Relaxed structures from a DFT study of these cases:
- an O vacancy with added S near the interface of amorphous HfO2 on amorphous InGaZn4O7
- an O vacancy near the interface of amorphous HfO2 on amorphous InGaZn4O7

They can include metastable forms and reference structures, such as a clean host or a free molecule. Learned potentials proposed many of the starting structures, and made any amorphous part.

A periodic cell (Ga11Hf40In11O156SZn44, charge +4), relaxed in r2SCAN:
263
Lattice="11 0 0 0 11 0 0 0 26.5684" pbc="T T T"
O 4.384 8.542 0.131
O 10.986 7.106 0.53
O 2.952 6.434 0.622
O 9.72 9.454 0.818
In 1.387 2.531 0.862
O 6.763 8.896 0.938
Zn 7.355 7.045 1.09
O 1.909 9.972 1.115
Zn 0.053 10.801 1.149
O 6.167 5.511 1.257
Zn 5.897 1.764 1.409
O 1.254 4.484 1.49
Zn 2.889 8.318 1.451
O 5.211 10.928 1.525
In 7.972 10.46 1.573
Zn 4.426 5.975 1.955
Zn 3.352 0.078 2.096
O 10.816 1.547 2.069
O 7.794 1.419 2.215
Zn 10.168 7.873 2.16
O 2.579 1.825 2.454
O 5.337 3.233 2.492
Zn 5.544 9.1 2.556
O 8.858 4.118 2.671
Zn 6.878 4.344 2.675
Ga 9.245 2.355 2.79
O 8.421 7.25 2.769
O 4.207 7.785 2.864
Zn 1.466 5.204 3.225
O 3.447 5.412 3.594
O 7.032 9.966 3.586
Zn 0.955 1.861 3.734
In 3.711 3.2 3.707
O 0.097 6.542 3.651
O 10.238 9.217 3.889
O 3.949 10.607 3.972
In 9.025 5.704 4.11
Zn 5.751 0.236 4.398
O 1.705 3.53 4.437
Zn 8.201 8.683 4.407
O 9.909 1.915 4.529
O 2.158 8.415 4.519
O 7.046 4.929 4.578
Ga 3.561 7.054 4.603
Zn 10.107 10.978 4.714
Ga 0.382 8 4.766
O 5.032 2.103 5.021
O 1.246 0.348 5.11
Ga 2.707 10.077 5.159
Zn 6.349 3.424 5.485
O 8.252 7.233 5.67
O 4.995 7.453 5.71
Zn 1.039 4.719 5.887
O 10.039 5.011 5.874
Zn 6.491 6.223 6.012
Zn 9.549 3.113 6.109
O 8.889 10.489 6.133
O 2.357 6.154 6.161
O 5.972 10.889 6.41
Ga 1.194 1.42 6.647
O 0.098 8.027 6.591
O 7.747 2.506 6.744
Zn 4.687 1.394 6.782
Zn 5.282 9.023 6.812
Ga 7.656 0.586 6.927
O 5.397 4.609 6.885
O 3.198 9.561 6.903
O 0.44 3.05 6.951
In 9.465 6.636 7.309
O 2.867 1.234 7.422
Zn 3.738 5.43 7.353
Zn 10.171 9.654 7.354
Zn 1.98 7.775 7.532
O 0.213 0.308 7.77
O 7.672 5.622 8.055
In 6.64 3.768 8.431
O 5.253 2.157 8.52
O 6.215 8.457 8.482
Ga 2.608 10.569 8.486
O 7.695 0.398 8.747
Zn 0.62 4.033 8.702
O 3.503 6.973 8.661
O 10.706 5.746 8.779
O 9.377 8.509 8.77
O 2.582 4.261 8.883
O 1.531 9.127 9.015
Zn 3.32 2.482 9.152
Ga 0.224 1.083 9.456
Zn 5.77 0.635 9.578
In 6.719 6.629 9.604
Zn 4.467 8.448 9.581
O 4.182 10.389 9.606
O 10.616 2.753 9.795
In 7.716 9.518 9.799
O 2.023 0.924 9.86
O 5.379 5.051 10.104
In 3.342 5.664 10.319
In 10.882 9.086 10.303
O 10.087 0.084 10.452
Zn 8.298 1.51 10.489
O 7.407 3.278 10.508
Ga 10.182 6.093 10.474
O 4.036 2.271 11.034
O 8.381 6.294 10.961
O 6.338 8.197 11.035
O 6.936 0.176 11.103
O 0.464 7.256 11.224
Zn 5.583 3.44 11.343
O 3.733 7.541 11.407
In 3.342 0.179 11.487
O 9.028 9.041 11.509
Zn 10.641 2.829 11.729
Zn 8.371 4.488 11.779
O 10.412 4.769 11.788
O 2.489 4.881 12.12
Zn 2.098 8.219 12.129
O 1.579 10.062 12.066
Zn 2.696 2.84 12.307
Zn 9.443 10.793 12.337
Zn 7.883 7.804 12.382
O 9.105 1.758 12.482
Ga 5.112 8.169 12.518
O 4.759 10.022 12.611
Zn 0.829 5.828 12.688
O 0.977 2.432 13.006
Zn 6.491 10.988 12.962
O 5.033 3.903 13.232
O 6.4 6.959 13.405
O 3.498 1.122 13.469
O 8.139 4.374 13.747
Zn 3.389 4.905 13.83
O 1.637 7.396 13.846
Zn 1.104 10.686 13.809
O 6.636 1.772 13.872
Zn 6.303 5.084 13.965
O 7.269 9.47 13.972
O 10.119 9.975 13.953
Ga 8.363 2.47 14.073
O 10.298 6.249 14.313
O 4.439 8.243 14.401
Zn 10.963 8.258 14.404
Zn 3.966 10.366 14.48
Hf 4.778 2.22 14.665
O 2.894 3.223 14.896
Hf 0.887 2.558 15.015
O 2.251 9.662 15.213
O 9.843 2.517 15.253
S 0.298 5.421 15.345
O 0.917 0.702 15.438
O 8.376 7.604 15.436
Hf 6.228 7.811 15.434
Hf 8.611 9.754 15.438
O 3.352 5.716 15.518
Hf 8.717 5.574 15.626
Hf 2.846 7.688 15.648
O 4.947 0.525 15.859
O 6.623 5.812 15.908
O 8.047 0.602 16.017
O 5.068 3.5 16.214
O 0.854 6.555 16.289
O 10.54 9.04 16.28
O 7.995 3.746 16.355
O 6.82 9.353 16.627
O 1.369 3.417 16.849
O 4.7 7.565 16.787
Hf 3.225 4.316 17.003
Hf 1.219 10.38 17.035
Hf 8.862 2.034 17.261
Hf 6.057 0.004 17.467
O 9.518 5.915 17.485
O 2.315 8.6 17.487
Hf 6.445 4.442 17.573
O 10.469 0.737 17.841
Hf 10.472 7.662 17.837
O 2.189 0.824 17.911
O 2.906 6.003 18.245
O 10.122 3.241 18.408
Hf 0.928 2.226 18.542
O 4.713 4.181 18.514
O 7.779 0.482 18.587
O 7.55 3.072 18.648
Hf 3.929 7.819 18.581
O 8.786 8.503 18.623
O 4.841 9.819 18.565
O 0.206 9.463 18.762
O 7.326 5.763 18.856
O 5.246 1.441 19.128
O 2.315 3.645 19.185
Hf 9.041 4.726 19.373
O 0.541 6.99 19.421
Hf 9.471 10.457 19.512
O 5.56 7.466 19.782
Hf 4.167 3.083 20.129
Hf 1.848 5.495 20.09
Hf 7.638 7.649 20.145
O 2.48 10.248 20.226
Hf 4.426 10.846 20.303
O 0.83 1.832 20.507
Hf 7.221 1.884 20.459
O 2.916 7.457 20.459
Hf 1.158 8.735 20.509
O 9.134 1.17 20.618
O 10.904 4.593 20.614
O 8.981 6.347 20.769
O 5.882 3.364 21.049
O 8.516 3.646 20.981
O 8.564 9.369 20.99
O 10.931 10.325 21.072
O 6.3 0.2 21.153
O 3.484 1.435 21.216
O 3.537 4.836 21.155
Hf 10.268 2.621 21.541
Hf 4.76 7.355 21.7
O 4.632 9.423 21.806
Hf 1.713 0.472 21.893
O 10.864 7.862 22.07
O 6.761 8.032 22.086
O 1.404 5.872 22.248
Hf 10.201 5.802 22.384
O 1.812 9.401 22.494
O 5.831 5.848 22.559
O 7.456 2.148 22.669
Hf 9.847 9.736 22.795
Hf 6.39 10.033 22.81
O 10.927 1.11 22.861
Hf 6.658 4.011 22.898
O 1.874 3.105 23.002
Hf 3.012 4.633 23.149
O 10.384 3.84 23.168
O 3.54 7.107 23.293
O 8.334 5.45 23.351
O 8.23 10.752 23.437
Hf 1.496 7.655 23.465
O 4.699 3.47 23.612
O 8.828 8.225 23.785
O 2.292 0.681 23.897
Hf 7.142 7.014 24.055
O 5.653 0.414 24.165
Hf 0.594 2.317 24.486
O 10.946 6.607 24.491
O 5.928 8.727 24.481
O 10.993 9.492 24.542
Hf 7.738 1.415 24.618
Hf 4.07 1.859 24.821
O 7.32 3.547 24.888
Zn 9.246 4.037 24.89
O 2.477 5.584 24.868
O 9.56 1.953 24.956
O 5.632 6.018 25.181
O 2.246 8.364 25.204
Hf 3.954 7.08 25.435
Hf 1.936 10.355 25.465
O 2.449 2.767 25.62
Hf 9.87 8.041 25.617
O 0.048 3.957 25.757
O 3.752 0.075 25.898
O 8.207 6.95 25.88
O 0.73 0.862 26.127
Hf 5.572 10.078 26.101
O 7.319 0.22 26.226
O 5.289 2.497 26.238
Zn 5.997 4.344 26.203
Hf 1.097 5.601 26.391

A periodic cell (Ga11Hf40In11O156SZn44, charge +2), relaxed in r2SCAN:
263
Lattice="11 0 0 0 11 0 0 0 26.5684" pbc="T T T"
O 4.421 8.546 0.143
O 0 7.102 0.55
O 2.977 6.441 0.628
O 9.731 9.451 0.835
In 1.381 2.539 0.86
O 6.791 8.901 0.929
Zn 7.368 7.04 1.091
O 1.923 9.972 1.104
Zn 0.072 10.798 1.141
O 6.173 5.505 1.266
Zn 5.897 1.762 1.423
Zn 2.903 8.325 1.442
O 1.275 4.493 1.49
O 5.211 10.926 1.513
In 7.989 10.463 1.586
Zn 4.436 5.982 1.964
Zn 3.351 0.075 2.086
O 10.817 1.547 2.071
O 7.795 1.419 2.237
Zn 10.171 7.874 2.174
O 2.582 1.826 2.45
O 5.356 3.228 2.518
Zn 5.555 9.091 2.535
O 8.867 4.118 2.685
Zn 6.888 4.351 2.691
Ga 9.25 2.354 2.802
O 8.423 7.248 2.769
O 4.215 7.787 2.869
Zn 1.47 5.21 3.225
O 3.454 5.411 3.595
O 7.031 9.963 3.581
Zn 0.961 1.858 3.734
In 3.711 3.2 3.709
O 0.102 6.542 3.657
O 10.25 9.217 3.891
O 3.941 10.609 3.965
In 9.021 5.716 4.124
Zn 5.745 0.227 4.394
O 1.704 3.534 4.424
O 9.917 1.908 4.536
O 2.165 8.41 4.516
Zn 8.209 8.722 4.457
O 7.05 4.925 4.596
Ga 3.568 7.043 4.621
Zn 10.121 10.973 4.736
Ga 0.39 7.998 4.773
O 5.019 2.091 5.018
O 1.246 0.34 5.106
Ga 2.712 10.069 5.161
Zn 6.342 3.411 5.482
O 8.272 7.237 5.663
O 5.016 7.441 5.702
Zn 1.041 4.725 5.883
O 10.039 5.01 5.874
Zn 9.547 3.112 6.118
Zn 6.505 6.208 6.063
O 8.866 10.445 6.112
O 2.366 6.153 6.16
O 5.967 10.878 6.394
Ga 1.183 1.409 6.65
O 0.101 8.027 6.592
O 7.747 2.483 6.729
Zn 4.677 1.375 6.777
Zn 5.279 9.007 6.82
Ga 7.65 0.56 6.931
O 0.454 3.054 6.925
O 5.357 4.577 6.865
O 3.208 9.547 6.899
In 9.464 6.644 7.322
O 2.854 1.205 7.415
Zn 3.715 5.411 7.401
Zn 10.165 9.65 7.379
Zn 1.974 7.772 7.557
O 0.122 0.355 7.739
O 7.63 5.628 7.973
In 6.599 3.767 8.417
O 6.24 8.442 8.436
O 5.242 2.129 8.503
Ga 2.632 10.543 8.5
O 7.69 0.369 8.746
Zn 0.65 4.017 8.684
O 10.737 5.731 8.747
O 3.482 6.985 8.69
O 9.365 8.495 8.768
O 2.604 4.256 8.851
O 1.466 9.16 8.975
Zn 3.314 2.469 9.159
Ga 0.225 1.063 9.451
Zn 5.752 0.637 9.609
In 6.731 6.62 9.585
Zn 4.528 8.422 9.64
O 4.182 10.362 9.618
O 2.023 0.895 9.847
O 10.669 2.751 9.789
In 7.69 9.491 9.844
O 5.354 5.054 10.046
In 10.852 9.07 10.33
O 10.091 0.071 10.446
Zn 8.294 1.514 10.448
O 7.386 3.282 10.439
In 3.297 5.675 10.355
Ga 10.252 6.059 10.461
O 8.419 6.282 10.857
O 4.04 2.247 11.012
O 6.274 8.181 10.966
O 6.935 0.192 11.107
O 0.466 7.254 11.219
Zn 5.564 3.464 11.305
In 3.322 0.157 11.515
O 3.725 7.525 11.466
O 8.986 9.059 11.525
Zn 10.741 2.83 11.729
Zn 8.364 4.493 11.707
O 10.39 4.737 11.772
O 2.41 4.85 12.069
O 1.57 10.062 12.134
Zn 2.07 8.182 12.158
Zn 2.705 2.855 12.313
Zn 9.424 10.823 12.334
O 9.109 1.823 12.353
Zn 8.181 7.609 12.527
Ga 5.161 8.171 12.526
O 4.787 10.025 12.601
O 1.005 2.311 13.033
Zn 0.373 5.927 13.027
Zn 6.509 10.971 12.967
O 5.052 3.943 13.162
O 3.546 1.134 13.445
O 6.444 7.02 13.416
O 8.115 4.413 13.673
Zn 3.352 4.984 13.711
O 9.573 6.851 13.741
O 6.694 1.773 13.87
Ga 8.385 2.553 13.916
O 1.482 7.535 13.882
Zn 1.072 10.746 13.88
Zn 6.271 5.132 13.974
O 10.037 10.178 14.029
O 7.241 9.531 14.072
Zn 10.719 8.325 14.306
O 4.389 8.258 14.38
Zn 4.004 10.384 14.503
Hf 4.817 2.247 14.608
O 2.932 3.28 14.788
Hf 0.984 2.652 15.043
O 9.842 2.439 15.117
S 0.302 5.219 15.297
O 2.308 9.744 15.293
O 3.4 5.766 15.411
O 0.964 0.791 15.537
Hf 8.77 5.82 15.464
Hf 6.161 7.856 15.463
Hf 8.541 9.812 15.545
Hf 2.719 7.696 15.588
O 8.283 7.762 15.761
O 4.924 0.625 15.854
O 6.629 5.85 15.855
O 5.138 3.588 16.101
O 0.905 6.472 16.217
O 7.941 0.608 16.277
O 8.209 3.959 16.325
O 10.545 9.114 16.27
O 6.652 9.415 16.657
O 4.618 7.579 16.777
Hf 3.329 4.389 16.92
Hf 9.004 2.177 17.04
O 1.699 3.209 16.962
Hf 1.205 10.401 17.048
O 9.61 5.996 17.404
Hf 6.051 0.098 17.506
Hf 6.554 4.383 17.492
O 2.147 8.47 17.482
Hf 10.662 7.664 17.745
O 10.412 0.76 17.887
O 2.151 0.723 18.106
O 7.342 2.622 18.235
O 10.227 3.338 18.266
O 2.93 5.945 18.29
O 4.76 4.115 18.462
Hf 0.947 2.2 18.632
Hf 3.918 7.854 18.562
O 4.721 9.833 18.588
O 8.888 8.404 18.678
O 7.437 5.613 18.841
O 0.227 9.455 18.793
O 7.571 0.065 18.881
O 5.175 1.419 19.16
Hf 9.336 4.921 19.285
O 2.277 3.602 19.446
O 0.509 6.914 19.447
Hf 9.425 10.384 19.509
O 5.578 7.408 19.739
Hf 4.196 3.089 20.125
Hf 1.896 5.49 20.134
Hf 7.67 7.628 20.137
Hf 7.222 1.798 20.244
O 2.442 10.245 20.332
Hf 4.384 10.843 20.344
O 8.541 3.518 20.471
O 2.906 7.477 20.46
Hf 1.136 8.721 20.531
O 9.057 1.031 20.638
O 0.648 1.836 20.593
O 10.897 4.613 20.708
O 8.973 6.336 20.854
O 5.938 3.251 21.086
O 8.53 9.316 21.065
O 10.911 10.287 21.103
O 3.414 1.464 21.202
O 3.664 4.94 21.187
O 6.196 0.351 21.309
Hf 10.01 2.579 21.602
Hf 4.78 7.261 21.66
O 4.68 9.355 21.758
Hf 1.644 0.515 21.886
O 10.896 7.841 22.102
O 6.748 7.968 22.102
O 1.457 5.865 22.283
Hf 10.241 5.8 22.426
O 7.928 2.356 22.645
O 5.882 5.789 22.587
O 1.79 9.422 22.581
Hf 9.863 9.739 22.815
Hf 6.413 10.002 22.772
O 10.861 1.061 22.934
Hf 6.641 3.95 22.912
O 1.911 3.127 23.029
O 10.398 3.82 23.191
Hf 3.053 4.637 23.161
O 3.597 7.127 23.304
O 8.363 5.399 23.392
O 8.237 10.758 23.436
Hf 1.545 7.651 23.477
O 4.72 3.424 23.613
O 8.839 8.204 23.799
O 2.269 0.719 23.897
Hf 7.156 6.984 24.046
O 5.713 0.445 24.163
Hf 0.603 2.332 24.477
O 10.984 6.604 24.516
O 5.96 8.732 24.493
Hf 7.811 1.398 24.62
O 10.972 9.499 24.599
Hf 4.065 1.839 24.831
O 7.271 3.484 24.911
Zn 9.23 4.034 24.888
O 2.522 5.587 24.877
O 9.584 1.972 25.071
O 5.648 6.007 25.194
O 2.255 8.35 25.235
Hf 3.988 7.093 25.443
Hf 1.916 10.354 25.416
O 2.451 2.767 25.628
Hf 9.879 8.026 25.633
O 3.764 0.029 25.843
O 0.064 3.977 25.765
O 8.221 6.921 25.888
O 0.753 0.859 26.136
Hf 5.605 10.085 26.084
O 7.35 0.238 26.242
Zn 5.979 4.322 26.219
O 5.218 2.501 26.288
Hf 1.12 5.611 26.386

A periodic cell (Ga11Hf40In11O156SZn44, charge +3, net moment 1 μB), relaxed in r2SCAN:
263
Lattice="11 0 0 0 11 0 0 0 26.5684" pbc="T T T"
O 4.407 8.576 0.119
O 0.004 7.137 0.541
O 2.968 6.461 0.625
O 9.733 9.483 0.823
In 1.411 2.541 0.863
O 6.797 8.916 0.896
Zn 7.382 7.058 1.094
O 1.931 10.002 1.103
Zn 0.077 10.818 1.144
O 6.191 5.521 1.273
Zn 5.909 1.777 1.398
Zn 2.906 8.344 1.427
O 1.267 4.496 1.483
O 5.22 10.942 1.517
In 7.985 10.479 1.573
Zn 4.434 5.965 1.936
Zn 3.364 0.087 2.097
O 10.841 1.556 2.078
Zn 10.175 7.888 2.165
O 7.803 1.425 2.253
O 2.596 1.838 2.464
O 5.349 3.241 2.494
Zn 5.571 9.101 2.495
O 8.884 4.11 2.669
Zn 6.902 4.341 2.682
Ga 9.268 2.349 2.809
O 8.437 7.247 2.772
O 4.243 7.788 2.856
Zn 1.463 5.169 3.242
O 3.453 5.409 3.576
O 0.11 6.517 3.649
O 7.043 9.943 3.568
In 3.734 3.195 3.728
Zn 0.979 1.858 3.752
O 10.277 9.201 3.879
O 3.946 10.591 3.967
In 9.055 5.695 4.108
Zn 5.758 0.206 4.373
O 9.941 1.894 4.545
O 1.726 3.525 4.465
Ga 3.566 7.06 4.543
O 2.172 8.406 4.501
Zn 8.238 8.717 4.456
O 7.085 4.889 4.592
Zn 10.148 10.956 4.733
Ga 0.399 7.968 4.763
O 5.045 2.064 5.017
O 1.262 0.334 5.125
Ga 2.719 10.062 5.169
Zn 6.387 3.369 5.487
O 8.291 7.212 5.662
O 4.946 7.298 5.808
O 10.052 4.967 5.877
Zn 1.066 4.688 5.959
Zn 9.554 3.081 6.129
Zn 6.612 6.161 6.066
O 8.866 10.389 6.074
O 2.347 6.153 6.17
O 5.966 10.82 6.374
O 0.09 7.978 6.576
Ga 1.183 1.367 6.691
O 7.757 2.43 6.731
Zn 4.694 1.323 6.769
Ga 7.654 0.505 6.905
O 5.392 4.521 6.864
Zn 5.275 8.974 6.856
O 3.224 9.515 6.899
O 0.471 3.019 7.009
Zn 4.042 5.83 7.123
In 9.468 6.583 7.333
O 2.868 1.161 7.439
Zn 10.142 9.585 7.363
Zn 1.941 7.734 7.531
O 0.11 0.279 7.731
O 7.616 5.597 8.016
O 5.247 2.063 8.518
In 6.582 3.725 8.463
O 6.229 8.366 8.458
Ga 2.644 10.477 8.534
O 7.698 0.28 8.708
O 3.508 6.956 8.658
O 9.383 8.396 8.748
Zn 0.43 3.816 8.843
O 10.664 5.588 8.765
O 1.477 9.08 8.958
Zn 3.357 2.331 9.132
Ga 0.165 0.908 9.473
O 2.282 3.909 9.569
Zn 5.757 0.564 9.656
In 6.724 6.552 9.669
Zn 4.563 8.438 9.706
O 4.16 10.353 9.667
O 10.307 2.486 9.819
In 7.735 9.409 9.826
O 1.964 0.833 9.857
O 5.331 4.964 10.058
Zn 8.374 1.443 10.335
In 3.309 5.696 10.304
In 10.895 8.92 10.341
O 7.369 3.168 10.484
Ga 10.194 5.935 10.482
O 10.07 10.869 10.459
O 8.383 6.114 10.949
O 6.279 8.165 10.999
O 7.029 0.099 11.071
O 4.055 2.119 11.111
O 0.492 7.088 11.178
Zn 5.578 3.352 11.38
O 3.783 7.514 11.447
Zn 2.402 3.186 11.503
O 9.005 8.836 11.497
In 3.178 0.221 11.644
O 10.435 4.55 11.717
Zn 10.554 2.606 11.819
Zn 8.38 4.318 11.8
O 2.442 5.03 12.14
O 1.545 9.912 12.083
Zn 2.117 8.067 12.192
Zn 9.353 10.574 12.345
O 9.14 1.519 12.606
O 1.224 2.175 12.608
Zn 8.254 7.47 12.606
Ga 5.179 8.181 12.573
O 4.698 10.065 12.625
Zn 0.616 5.734 12.852
Zn 6.49 10.864 12.893
O 5.098 3.947 13.195
O 6.493 6.979 13.447
O 6.53 1.664 13.689
O 8.12 4.12 13.728
Zn 3.473 5.017 13.729
O 3.26 1.048 13.846
O 9.639 6.513 13.796
O 1.61 7.243 13.842
Zn 6.4 5.083 13.938
Zn 0.957 10.344 13.874
O 7.279 9.459 14.01
O 10.09 9.698 13.956
Ga 8.274 2.257 14.096
O 4.477 8.266 14.445
Zn 10.812 7.91 14.491
Hf 1.564 2.196 14.606
Hf 4.843 2.224 14.622
Zn 3.989 10.28 14.581
O 10.541 2.987 14.705
O 3.146 3.381 14.855
S 0.039 4.485 14.945
O 2.221 9.599 15.23
O 0.779 0.61 15.398
O 3.384 5.75 15.493
Hf 6.307 7.898 15.458
Hf 8.655 9.926 15.469
O 8.547 1.049 15.58
Hf 8.838 5.718 15.569
Hf 2.664 7.63 15.723
O 6.758 5.819 15.83
O 8.459 7.756 15.772
O 4.939 0.588 15.912
O 5.231 3.443 16.199
O 0.675 7.286 16.21
O 8.243 3.764 16.346
O 10.285 9.502 16.575
O 6.824 9.618 16.559
O 1.602 3.168 16.697
O 4.863 7.531 16.837
Hf 3.288 4.32 16.92
Hf 1.212 10.361 17.027
Hf 8.892 2.074 17.398
Hf 6.546 4.484 17.483
O 9.638 5.904 17.46
Hf 5.901 0.075 17.57
O 2.504 8.76 17.564
Hf 10.435 7.747 17.748
O 2.213 0.778 17.916
O 10.482 0.823 17.971
O 2.855 6.059 18.138
O 7.799 0.526 18.342
O 10.202 3.325 18.37
Hf 0.999 2.248 18.452
O 4.788 4.271 18.454
Hf 3.994 7.811 18.549
O 7.572 3.127 18.66
O 8.739 8.601 18.723
O 4.856 9.835 18.693
O 7.384 5.821 18.8
O 0.257 9.475 18.8
O 2.349 3.713 19.111
O 5.263 1.5 19.157
Hf 9.107 4.822 19.318
O 0.528 7.039 19.391
Hf 9.495 10.473 19.472
O 5.593 7.481 19.831
Hf 1.842 5.565 20.014
Hf 4.184 3.184 20.076
Hf 7.648 7.699 20.171
O 2.491 10.319 20.307
O 2.934 7.49 20.447
Hf 4.428 10.908 20.393
O 9.114 1.236 20.522
O 0.864 1.901 20.478
Hf 7.222 2.001 20.512
Hf 1.175 8.763 20.502
O 10.941 4.649 20.597
O 9.006 6.392 20.759
O 8.565 3.71 20.936
O 10.92 10.367 21.047
O 5.882 3.478 21.051
O 3.517 4.881 21.125
O 8.503 9.487 21.076
O 6.33 0.286 21.173
O 3.5 1.542 21.218
Hf 10.285 2.666 21.482
Hf 4.764 7.424 21.717
Hf 1.711 0.555 21.865
O 4.683 9.483 21.852
O 10.851 7.912 22.073
O 6.779 8.044 22.114
O 1.404 5.932 22.245
Hf 10.219 5.829 22.348
O 1.775 9.463 22.528
O 5.796 5.903 22.595
O 7.468 2.243 22.66
O 10.911 1.151 22.838
Hf 9.887 9.809 22.792
Hf 6.533 10.052 22.769
Hf 6.626 4.087 22.924
O 1.87 3.15 23.004
O 10.389 3.872 23.135
Hf 2.997 4.684 23.119
O 8.339 5.506 23.34
O 3.528 7.163 23.302
Hf 1.485 7.705 23.469
O 8.297 10.858 23.469
O 4.689 3.519 23.617
O 8.813 8.323 23.822
O 2.292 0.739 23.884
O 5.711 0.451 24.147
Hf 7.16 7.06 24.082
Hf 0.586 2.357 24.474
O 10.949 6.653 24.499
O 5.971 8.782 24.472
Hf 7.729 1.479 24.63
O 0.007 9.536 24.566
Hf 4.074 1.889 24.801
O 7.321 3.61 24.895
Zn 9.254 4.099 24.855
O 2.49 5.604 24.87
O 9.559 2.019 24.962
O 5.646 6.067 25.207
O 2.245 8.393 25.222
Hf 3.954 7.111 25.429
Hf 1.94 10.392 25.431
O 2.46 2.786 25.622
Hf 9.883 8.082 25.622
O 0.059 4.006 25.732
O 3.772 0.094 25.858
O 8.239 6.956 25.887
O 0.736 0.89 26.121
Hf 5.598 10.117 26.062
O 7.325 0.287 26.247
O 5.299 2.521 26.227
Zn 6.003 4.374 26.213
Hf 1.105 5.629 26.388
